Relaxed surfaces of Mg2CdZnO4 (Pmn21)

Miller indices refer to the conventional cell with roughly a = 6.7 Å, b = 5.8 Å, c = 5.3 Å. A slab's termination, or an adsorbate's site, needn't be the most stable one. Unless it was free, the lattice is the bulk crystal's, which may come from another functional.

A (010) slab (4 Cd, 8 Mg, 16 O and 4 Zn atoms), relaxed in r2SCAN:
32
Lattice="5.3 0 0 0 6.6916 0 0 0 24.0782" pbc="T T F"
O 3.102 0 7.251
Cd 5.181 0 7.371
O 3.322 3.346 7.425
Zn 5.132 3.346 7.694
Mg 2.662 1.67 8.119
Mg 2.662 5.021 8.119
O 0.709 1.767 8.304
O 0.709 4.924 8.304
O 3.366 1.552 10.01
O 3.366 5.139 10.01
Mg 0.022 1.662 10.175
Mg 0.022 5.03 10.175
O 0.696 0 10.943
Zn 2.683 0 10.992
Cd 2.699 3.346 11.037
O 0.461 3.346 11.124
Cd 0.049 0 13.041
O 3.111 0 12.954
Zn 0.033 3.346 13.086
O 3.346 3.346 13.135
Mg 2.672 1.684 13.903
Mg 2.672 5.008 13.903
O 0.716 1.794 14.068
O 0.716 4.898 14.068
O 3.359 1.578 15.774
O 3.359 5.113 15.774
Mg 0.012 1.675 15.959
Mg 0.012 5.016 15.959
Zn 2.482 0 16.384
O 0.672 0 16.654
Cd 2.531 3.346 16.707
O 0.451 3.346 16.827

A (110) slab (6 Cd, 12 Mg, 24 O and 6 Zn atoms), relaxed in r2SCAN with the first 16 atoms held:
48
Lattice="5.3 0 0 0 8.8387 0 0 0 26.7836" pbc="T T F"
Mg 2.652 5.066 11.562
O 0.687 5.022 11.702
Zn 5.299 3.197 11.969
O 3.316 3.28 12.065
O 0.666 8.092 12.52
Zn 2.649 8.175 12.616
O 3.337 6.35 12.883
Mg 0.002 6.306 13.023
O 0.687 2.666 13.735
Mg 2.652 2.521 13.758
Cd 0.021 0.615 14.098
O 3.083 0.605 14.086
O 0.433 5.701 14.871
Cd 2.671 5.69 14.858
O 3.337 3.639 15.222
Mg 0.002 3.785 15.199
Mg 2.581 1.151 7.347
O 0.711 1.267 7.294
O 3.344 8.296 7.703
Zn 5.179 8.534 7.835
O 0.704 4.324 8.213
O 3.348 2.573 8.438
Mg 0.015 2.572 8.55
Zn 2.527 4.29 8.531
Mg 2.657 7.552 9.346
O 0.705 7.745 9.392
Cd 0.028 5.69 9.686
O 3.109 5.662 9.735
O 0.424 1.937 10.467
Cd 2.665 1.901 10.493
Mg 0.001 0.025 10.847
O 3.334 8.697 10.837
Mg 2.649 8.831 15.933
O 0.679 8.784 16.077
Zn 5.286 6.965 16.344
O 3.305 7.047 16.465
O 0.67 3.043 16.889
Zn 2.653 3.124 17.006
O 3.332 1.292 17.247
Mg 5.293 1.271 17.384
Mg 2.646 6.285 18.215
O 0.673 6.427 18.176
Cd 5.206 4.419 18.343
O 3.095 4.401 18.379
Cd 2.567 0.53 19.141
O 0.457 0.684 19.175
Mg 5.178 7.727 19.375
O 3.331 7.46 19.607

A (120) slab (8 Cd, 16 Mg, 32 O and 8 Zn atoms), relaxed in r2SCAN with the first 24 atoms held:
64
Lattice="5.3 0 0 0 14.5759 0 0 0 25.8523" pbc="T T F"
Cd 0.021 6.517 11.098
O 3.083 6.511 11.083
Mg 2.652 8.437 11.345
O 0.687 8.583 11.366
O 3.337 12.353 11.659
Mg 0.002 12.269 11.779
O 0.666 14.123 11.834
Zn 2.649 14.173 11.951
Zn 5.299 3.475 12.492
O 3.316 3.525 12.609
Mg 2.652 5.379 12.664
O 0.687 5.295 12.785
O 3.337 9.065 13.077
Mg 0.002 9.211 13.099
Cd 2.671 11.131 13.345
O 0.433 11.137 13.36
Cd 0.021 0.373 13.749
O 3.083 0.367 13.734
Mg 2.652 2.293 13.996
O 0.687 2.439 14.017
O 3.337 6.209 14.31
Mg 0.002 6.124 14.43
O 0.666 7.979 14.485
Zn 2.649 8.029 14.602
O 3.317 1.21 7.306
Zn 5.146 1.401 7.498
Mg 2.557 2.928 7.478
O 0.688 3.052 7.461
O 3.091 12.663 8.503
Cd 5.176 12.725 8.559
Mg 2.641 14.535 8.627
O 0.68 0.139 8.712
O 3.326 3.963 8.935
Mg 5.291 3.927 9.044
O 0.672 5.7 9.249
Zn 2.498 5.576 9.523
O 3.296 9.651 9.988
Mg 2.646 11.473 9.958
Zn 5.12 9.743 10.146
O 0.685 11.447 10.11
O 3.322 0.648 10.412
Mg 5.293 0.795 10.467
O 0.415 2.732 10.671
Cd 2.657 2.693 10.689
Zn 5.289 11.898 15.154
O 3.307 11.909 15.296
Mg 2.646 13.757 15.296
O 0.674 13.711 15.453
O 3.34 2.968 15.734
Mg 0.004 3.123 15.808
Cd 2.545 4.988 15.888
O 0.447 5.015 15.953
O 3.088 8.788 16.32
Cd 5.198 8.824 16.295
Mg 2.64 10.635 16.715
O 0.671 10.794 16.712
Zn 2.479 1.732 16.911
O 3.332 0.036 16.964
Mg 5.295 0.052 17.139
O 0.66 1.858 17.11
Mg 5.17 11.666 18.242
O 3.329 11.328 18.395
Cd 2.544 13.27 18.522
O 0.451 13.427 18.599

A (100) slab (4 Cd, 8 Mg, 16 O and 4 Zn atoms), relaxed in r2SCAN with the first 16 atoms held:
32
Lattice="5.3 0 0 0 5.7745 0 0 0 26.2077" pbc="T T F"
Cd 0.021 0.942 10.536
O 3.083 0.925 10.536
O 0.666 4.631 10.536
Zn 2.649 4.758 10.536
O 3.337 3.768 12.091
Mg 2.652 1.929 12.201
Mg 0.002 3.846 12.217
O 0.687 2.006 12.326
Zn 5.299 1.016 13.882
O 3.316 1.144 13.882
O 0.433 4.849 13.882
Cd 2.671 4.833 13.882
O 0.687 2.006 15.437
Mg 0.002 3.846 15.547
Mg 2.652 1.929 15.562
O 3.337 3.768 15.672
O 3.36 1.131 7.242
O 0.498 4.862 7.264
Cd 2.612 4.932 7.256
Zn 5.191 0.848 7.454
O 0.71 2.017 8.737
Mg 0.005 3.834 8.837
Mg 2.662 1.949 8.853
O 3.345 3.78 8.964
O 3.092 0.93 17.229
O 0.683 4.63 17.224
Cd 0.034 0.936 17.267
Zn 2.677 4.757 17.283
Mg 2.558 2.062 18.726
Mg 5.233 3.697 18.74
O 3.351 3.785 18.822
O 0.696 1.994 19.032
